Relaxed surfaces of ZrAl8C7 (R-3m)

Miller indices refer to the conventional cell with roughly a = 3.3 Å, c = 57.8 Å. A slab's termination, or an adsorbate's site, needn't be the most stable one. Unless it was free, the lattice is the bulk crystal's, which may come from another functional.

A (0001) slab with Al4C3 beyond the crystal's formula (Al12C10Zr), relaxed in r2SCAN:
23
Lattice="3.3427 0 0 -1.6713 2.8949 0 0 0 40.7722" pbc="T T F"
Al 0 0 7.593
C 1.671 0.965 7.812
Al 1.671 0.965 9.751
C 0 0 10.749
Al 0 1.93 11.743
C 0 1.93 13.657
Al 0 0 13.999
Al 0 1.93 15.826
C 0 0 16.151
Al 0 0 18.079
C 0 1.93 19.006
Zr 1.671 0.965 20.386
C 0 0 21.767
Al 0 1.93 22.693
C 0 1.93 24.621
Al 0 0 24.946
Al 0 1.93 26.773
C 0 0 27.115
Al 0 0 29.029
C 0 1.93 30.023
Al 1.671 0.965 31.021
C 1.671 0.965 32.961
Al 0 1.93 33.179

A (0001) slab with Al4C4Zr beyond the crystal's formula (Al12C11Zr2), relaxed in r2SCAN:
25
Lattice="3.3427 0 0 -1.6713 2.8949 0 0 0 43.4014" pbc="T T F"
Al 0 0 7.59
C 1.671 0.965 7.795
Al 1.671 0.965 9.749
C 0 0 10.679
Zr 0 1.93 12.061
C 1.671 0.965 13.44
Al 0 0 14.368
C 0 0 16.295
Al 1.671 0.965 16.622
Al 0 0 18.449
C 1.671 0.965 18.791
Al 1.671 0.965 20.706
C 0 0 21.701
Al 0 1.93 22.695
C 0 1.93 24.611
Al 0 0 24.953
Al 0 1.93 26.78
C 0 0 27.106
Al 0 0 29.034
C 0 1.93 29.962
Zr 1.671 0.965 31.341
C 0 0 32.722
Al 0 1.93 33.653
C 0 1.93 35.606
Al 0 0 35.811
